Relaxed structures: Pnma TiSi(210) on Fm-3m Au(111)

2 cells of TiSi(210) on 14 of Au(111), with [001] along [1-21]; the film is strained by +4.5% and +0.9% in the plane and −0.7% along its normal. The learned potential PET-MAD placed the film on the substrate, for up to three pairs of terminations. DFT then relaxed up to 6 Å on each side of the interface, with the rest of the substrate held and the rest of the film rigid, and the same atoms of each slab alone.

The interface (70 Au, 40 Si and 40 Ti atoms), relaxed in r2SCAN+rVV10:
150
Lattice="0 5.0357 0 -20.3515 0 0 0 0 35.84" pbc="T T F"
Au -17.443 1.676 6.898
Au -14.535 1.676 6.898
Au -11.628 1.676 6.898
Au -8.721 1.676 6.898
Au -5.813 1.676 6.898
Au -2.906 1.676 6.898
Au 0.001 1.676 6.898
Au -18.896 4.194 6.898
Au -15.989 4.194 6.898
Au -13.082 4.194 6.898
Au -10.174 4.194 6.898
Au -7.267 4.194 6.898
Au -4.359 4.194 6.898
Au -1.452 4.194 6.898
Au -18.898 2.514 9.325
Au -15.99 2.514 9.325
Au -13.083 2.514 9.325
Au -10.176 2.514 9.325
Au -7.268 2.514 9.325
Au -4.361 2.514 9.325
Au -1.454 2.514 9.325
Au -17.444 5.032 9.325
Au -14.537 5.032 9.325
Au -11.629 5.032 9.325
Au -8.722 5.032 9.325
Au -5.815 5.032 9.325
Au -2.907 5.032 9.325
Au 0 5.032 9.325
Au -18.898 0.839 11.697
Au -15.99 0.839 11.697
Au -13.083 0.839 11.697
Au -10.176 0.839 11.697
Au -7.268 0.839 11.697
Au -4.361 0.839 11.697
Au -1.454 0.839 11.697
Au -17.444 3.357 11.697
Au -14.537 3.357 11.697
Au -11.629 3.357 11.697
Au -8.722 3.357 11.697
Au -5.815 3.357 11.697
Au -2.907 3.357 11.697
Au 0 3.357 11.697
Au -20.346 1.697 14.005
Au -2.93 1.682 14.033
Au -18.91 4.167 13.993
Au -7.268 4.165 14.006
Au -4.316 4.203 13.987
Au -1.467 4.253 14.007
Au -14.536 1.628 14.114
Au -8.702 1.633 14.125
Au -17.4 1.661 14.097
Au -5.843 1.746 14.062
Au -15.964 4.138 14.107
Au -13.064 4.139 14.137
Au -11.604 1.585 14.173
Au -10.194 4.108 14.152
Au -5.657 0.047 16.236
Au -1.486 2.702 16.335
Au -0.101 0.062 16.359
Au -4.262 2.735 16.438
Au -8.499 4.671 16.389
Au -17.599 4.889 16.357
Au -13.078 2.447 16.481
Au -19.04 2.478 16.457
Au -14.682 4.892 16.519
Au -2.852 0.179 16.556
Au -10.024 2.213 16.586
Au -16.233 2.401 16.742
Au -11.629 4.812 16.681
Au -7.042 2.369 16.849
Si -19.137 0.433 18.408
Si -9.184 0.607 18.444
Si -4.021 1.311 18.433
Si -14.154 1.408 18.406
Ti -6.569 0.262 18.723
Ti -1.311 1.461 18.693
Ti -16.523 0.257 18.772
Ti -11.595 1.651 18.795
Si -5.847 2.832 19.114
Ti -3.369 3.913 19.109
Si -0.668 3.942 19.132
Ti -13.559 4.038 19.117
Si -10.937 4.106 19.122
Si -15.93 2.845 19.22
Ti -18.589 2.857 19.176
Ti -8.555 2.97 19.162
Si -1.72 0.287 20.867
Si -11.924 0.37 20.908
Si -16.984 1.476 20.909
Si -6.849 1.505 20.883
Ti -19.387 0.289 20.991
Ti -9.254 0.337 20.992
Ti -14.306 1.528 20.999
Ti -4.147 1.489 20.973
Ti -11.316 2.829 21.484
Ti -1.125 2.759 21.49
Ti -16.383 4.063 21.502
Ti -6.23 4.072 21.468
Si -3.547 3.929 21.638
Si -18.803 2.896 21.666
Si -8.652 2.929 21.665
Si -13.723 3.964 21.652
Si -14.733 0.377 23.279
Si -4.559 0.368 23.266
Si -19.82 1.44 23.277
Si -9.648 1.45 23.279
Ti -12.06 0.302 23.422
Ti -1.884 0.302 23.422
Ti -17.146 1.531 23.423
Ti -6.97 1.531 23.423
Ti -14.13 2.81 23.903
Ti -3.954 2.81 23.903
Ti -19.213 4.042 23.903
Ti -9.038 4.042 23.903
Si -16.544 3.972 24.048
Si -6.368 3.972 24.048
Si -11.447 2.897 24.05
Si -1.271 2.897 24.05
Si -17.514 0.402 25.663
Si -7.339 0.402 25.663
Si -12.425 1.43 25.661
Si -2.249 1.43 25.661
Ti -14.852 0.273 25.841
Ti -4.676 0.273 25.841
Ti -19.939 1.553 25.84
Ti -9.763 1.553 25.84
Ti -16.897 2.828 26.33
Ti -6.721 2.828 26.33
Ti -11.808 4.037 26.329
Ti -1.633 4.037 26.329
Si -14.229 2.841 26.427
Si -4.053 2.841 26.427
Si -19.317 4.025 26.427
Si -9.141 4.025 26.427
Ti -12.502 1.515 28.149
Ti -2.326 1.515 28.149
Ti -17.591 0.315 28.151
Ti -7.415 0.315 28.151
Si -20.282 0.325 28.284
Si -10.107 0.325 28.284
Si -15.195 1.506 28.279
Si -5.019 1.506 28.279
Ti -19.629 2.793 28.554
Ti -9.453 2.793 28.554
Ti -14.541 4.075 28.554
Ti -4.365 4.075 28.554
Si -17.028 2.918 28.958
Si -6.852 2.918 28.958
Si -11.941 3.949 28.957
Si -1.765 3.949 28.957

The strained slab of Pnma TiSi(210) alone (40 Si and 40 Ti atoms), relaxed in r2SCAN+rVV10:
80
Lattice="0 5.0357 0 -20.3515 0 0 0 0 24" pbc="T T F"
Si -19.238 0.411 6.719
Si -9.062 0.412 6.719
Si -14.15 1.4 6.72
Si -3.974 1.399 6.72
Ti -16.631 0.258 7.089
Ti -6.455 0.258 7.088
Ti -11.543 1.553 7.089
Ti -1.367 1.553 7.089
Si -15.984 2.837 7.355
Si -5.808 2.837 7.354
Si -10.896 4.009 7.355
Si -0.72 4.009 7.355
Ti -18.664 2.832 7.505
Ti -8.488 2.833 7.505
Ti -13.576 4.014 7.506
Ti -3.4 4.014 7.506
Si -11.882 0.308 9.216
Si -1.707 0.308 9.216
Si -16.97 1.504 9.216
Si -6.794 1.504 9.216
Ti -19.379 0.298 9.343
Ti -9.203 0.298 9.343
Ti -14.291 1.513 9.345
Ti -4.115 1.513 9.345
Ti -11.266 2.78 9.804
Ti -1.09 2.78 9.804
Ti -16.354 4.067 9.802
Ti -6.179 4.067 9.802
Si -18.775 2.903 10.003
Si -8.599 2.903 10.003
Si -13.686 3.943 10.005
Si -3.511 3.943 10.005
Si -14.682 0.37 11.617
Si -4.506 0.37 11.617
Si -19.768 1.438 11.617
Si -9.593 1.438 11.617
Ti -11.999 0.295 11.758
Ti -1.824 0.295 11.758
Ti -17.086 1.524 11.759
Ti -6.91 1.524 11.759
Ti -14.069 2.803 12.239
Ti -3.893 2.803 12.239
Ti -19.153 4.035 12.239
Ti -8.977 4.035 12.239
Si -11.386 2.89 12.386
Si -1.211 2.89 12.386
Si -16.483 3.965 12.383
Si -6.308 3.965 12.383
Si -17.454 0.395 13.998
Si -7.278 0.395 13.998
Si -12.364 1.424 13.997
Si -2.189 1.424 13.997
Ti -14.792 0.267 14.176
Ti -4.616 0.267 14.176
Ti -19.878 1.546 14.176
Ti -9.702 1.546 14.176
Ti -16.836 2.821 14.665
Ti -6.66 2.821 14.665
Ti -11.748 4.03 14.665
Ti -1.572 4.03 14.665
Si -14.168 2.834 14.763
Si -3.992 2.834 14.763
Si -19.256 4.018 14.763
Si -9.08 4.018 14.763
Ti -17.53 0.309 16.487
Ti -7.355 0.309 16.487
Ti -12.441 1.508 16.485
Ti -2.265 1.508 16.485
Si -20.222 0.319 16.62
Si -10.046 0.319 16.62
Si -15.134 1.499 16.614
Si -4.959 1.499 16.614
Ti -19.568 2.787 16.89
Ti -9.392 2.787 16.89
Ti -14.48 4.068 16.889
Ti -4.305 4.068 16.889
Si -16.967 2.911 17.294
Si -6.792 2.911 17.294
Si -11.88 3.942 17.293
Si -1.704 3.942 17.293
